Relaxed structures: P4/mmm CoPt(001) on Pm-3m Ba3SnO(100)

4 cells of CoPt(001) on 1 of Ba3SnO(100), with [010] along [010]; the film is strained by +1.8% and +1.8% in the plane and −1.9% along its normal. The learned potential PET-MAD placed the film on the substrate, for up to three pairs of terminations. DFT then relaxed up to 6 Å on each side of the interface, with the rest of the substrate held and the rest of the film rigid, and the same atoms of each slab alone.

The interface (9 Ba, 16 Co, 3 O, 16 Pt and 3 Sn atoms), relaxed in r2SCAN+rVV10:
47
Lattice="5.4378 0 0 0 5.4378 0 0 0 43.2" pbc="T T F"
Ba 5.429 2.716 7.407
Ba 2.715 5.43 7.401
O 2.716 2.717 7.579
Sn 5.433 5.436 9.946
Ba 2.713 2.712 10.135
Ba 2.719 0 12.861
Ba 0 2.719 12.861
O 2.719 2.719 12.861
Sn 0 0 15.58
Ba 2.719 2.719 15.58
O 2.728 2.721 18.204
Ba 2.729 0.005 18.291
Ba 0.007 2.723 18.292
Sn 0.015 0.016 20.99
Ba 2.724 2.742 20.993
Co 1.228 1.15 23.161
Co 4.276 1.203 23.155
Co 1.26 4.217 23.22
Co 4.327 4.247 23.16
Pt 2.779 2.699 24.631
Pt 0.058 2.709 24.922
Pt 2.769 5.42 24.921
Pt 0.045 5.432 25.219
Co 4.052 1.427 26.743
Co 1.495 1.425 26.757
Co 1.468 4.011 26.79
Co 4.053 3.984 26.757
Pt 0.058 2.702 28.597
Pt 2.777 2.702 28.597
Pt 0.058 5.421 28.597
Pt 2.777 5.421 28.597
Co 1.417 1.343 30.417
Co 4.136 1.343 30.417
Co 1.417 4.061 30.417
Co 4.136 4.061 30.417
Pt 0.058 2.702 32.237
Pt 2.777 2.702 32.237
Pt 0.058 5.421 32.237
Pt 2.777 5.421 32.237
Co 1.417 1.343 34.056
Co 4.136 1.343 34.056
Co 1.417 4.061 34.056
Co 4.136 4.061 34.056
Pt 0.058 2.702 35.876
Pt 2.777 2.702 35.876
Pt 0.058 5.421 35.876
Pt 2.777 5.421 35.876

The strained slab of P4/mmm CoPt(001) alone (16 Co and 16 Pt atoms), relaxed in r2SCAN+rVV10:
32
Lattice="5.4378 0 0 0 5.4378 0 0 0 25.92" pbc="T T F"
Co 1.411 1.348 6.626
Co 4.13 1.348 6.626
Co 1.411 4.067 6.626
Co 4.13 4.067 6.626
Pt 0.051 2.707 8.405
Pt 2.77 2.707 8.405
Pt 0.051 5.426 8.405
Pt 2.77 5.426 8.405
Co 1.411 1.348 10.218
Co 4.13 1.348 10.218
Co 1.411 4.067 10.218
Co 4.13 4.067 10.218
Pt 0.051 2.707 12.05
Pt 2.77 2.707 12.05
Pt 0.051 5.426 12.05
Pt 2.77 5.426 12.05
Co 1.411 1.348 13.87
Co 4.13 1.348 13.87
Co 1.411 4.067 13.87
Co 4.13 4.067 13.87
Pt 0.051 2.707 15.69
Pt 2.77 2.707 15.69
Pt 0.051 5.426 15.69
Pt 2.77 5.426 15.69
Co 1.411 1.348 17.509
Co 4.13 1.348 17.509
Co 1.411 4.067 17.509
Co 4.13 4.067 17.509
Pt 0.051 2.707 19.329
Pt 2.77 2.707 19.329
Pt 0.051 5.426 19.329
Pt 2.77 5.426 19.329

The interface (9 Ba, 16 Co, 3 O, 16 Pt and 3 Sn atoms), relaxed in r2SCAN+rVV10:
47
Lattice="5.4378 0 0 0 5.4378 0 0 0 43.2" pbc="T T F"
Ba 5.429 2.716 7.249
Ba 2.715 5.43 7.243
O 2.716 2.717 7.421
Sn 5.433 5.436 9.788
Ba 2.713 2.712 9.977
Ba 2.719 0 12.703
Ba 0 2.719 12.703
O 2.719 2.719 12.703
Sn 0 0 15.422
Ba 2.719 2.719 15.422
O 2.724 2.723 18.044
Ba 2.721 0.005 18.105
Ba 0.005 2.727 18.112
Ba 2.739 2.719 20.859
Sn 0.022 5.436 21.228
Pt 1.379 1.35 23.245
Pt 4.108 1.351 23.245
Pt 1.379 4.079 23.246
Pt 4.108 4.079 23.246
Co 0.025 2.714 25.004
Co 2.743 2.714 24.998
Co 2.744 5.434 25.004
Co 0.025 5.434 25.076
Pt 1.386 1.356 26.864
Pt 4.102 1.356 26.864
Pt 1.386 4.072 26.863
Pt 4.102 4.072 26.864
Co 0.025 2.714 28.677
Co 2.744 2.714 28.677
Co 0.025 5.433 28.677
Co 2.744 5.433 28.677
Pt 1.384 1.354 30.497
Pt 4.103 1.354 30.497
Pt 1.384 4.073 30.497
Pt 4.103 4.073 30.497
Co 0.025 2.714 32.316
Co 2.744 2.714 32.316
Co 0.025 5.433 32.316
Co 2.744 5.433 32.316
Pt 1.384 1.354 34.136
Pt 4.103 1.354 34.136
Pt 1.384 4.073 34.136
Pt 4.103 4.073 34.136
Co 0.025 2.714 35.956
Co 2.744 2.714 35.956
Co 0.025 5.433 35.956
Co 2.744 5.433 35.956

The strained slab of P4/mmm CoPt(001) alone (16 Co and 16 Pt atoms), relaxed in r2SCAN+rVV10:
32
Lattice="5.4378 0 0 0 5.4378 0 0 0 25.92" pbc="T T F"
Pt 1.385 1.354 6.624
Pt 4.104 1.354 6.624
Pt 1.385 4.073 6.624
Pt 4.104 4.073 6.624
Co 0.025 2.713 8.356
Co 2.744 2.713 8.356
Co 0.025 5.432 8.356
Co 2.744 5.432 8.356
Pt 1.385 1.354 10.259
Pt 4.104 1.354 10.259
Pt 1.385 4.073 10.259
Pt 4.104 4.073 10.259
Co 0.025 2.713 12.05
Co 2.744 2.713 12.05
Co 0.025 5.432 12.05
Co 2.744 5.432 12.05
Pt 1.385 1.354 13.87
Pt 4.103 1.354 13.87
Pt 1.385 4.073 13.87
Pt 4.103 4.073 13.87
Co 0.025 2.713 15.69
Co 2.744 2.713 15.69
Co 0.025 5.432 15.69
Co 2.744 5.432 15.69
Pt 1.385 1.354 17.509
Pt 4.103 1.354 17.509
Pt 1.385 4.073 17.509
Pt 4.103 4.073 17.509
Co 0.025 2.713 19.329
Co 2.744 2.713 19.329
Co 0.025 5.432 19.329
Co 2.744 5.432 19.329

The interface (9 Ba, 16 Co, 3 O, 16 Pt and 3 Sn atoms), relaxed in r2SCAN+rVV10:
47
Lattice="5.4378 0 0 0 5.4378 0 0 0 43.2" pbc="T T F"
Ba 2.71 2.722 6.834
Sn 5.427 0.01 7.308
O 2.702 2.726 9.574
Ba 2.711 0.006 9.727
Ba 5.436 2.728 9.727
Sn 0 0 12.432
Ba 2.719 2.719 12.432
Ba 2.719 0 15.15
Ba 0 2.719 15.15
O 2.719 2.719 15.15
Sn 5.434 0.001 17.877
Ba 2.705 2.718 17.97
O 2.766 2.738 20.357
Ba 2.695 0.019 20.903
Ba 5.401 2.749 20.903
Pt 1.263 1.454 23.643
Pt 3.986 1.457 23.645
Pt 1.258 4.184 23.638
Pt 3.989 4.181 23.643
Co 2.621 0.101 25.399
Co 5.339 0.104 25.398
Co 2.619 2.824 25.393
Co 5.342 2.821 25.399
Pt 1.261 1.463 27.251
Pt 3.979 1.463 27.251
Pt 1.261 4.182 27.251
Pt 3.98 4.182 27.25
Co 2.62 0.104 29.061
Co 5.339 0.104 29.061
Co 2.62 2.823 29.061
Co 5.339 2.823 29.061
Pt 1.26 1.463 30.88
Pt 3.979 1.463 30.88
Pt 1.26 4.182 30.88
Pt 3.979 4.182 30.88
Co 2.62 0.104 32.7
Co 5.339 0.104 32.7
Co 2.62 2.823 32.7
Co 5.339 2.823 32.7
Pt 1.26 1.463 34.52
Pt 3.979 1.463 34.52
Pt 1.26 4.182 34.52
Pt 3.979 4.182 34.52
Co 2.62 0.104 36.34
Co 5.339 0.104 36.34
Co 2.62 2.823 36.34
Co 5.339 2.823 36.34
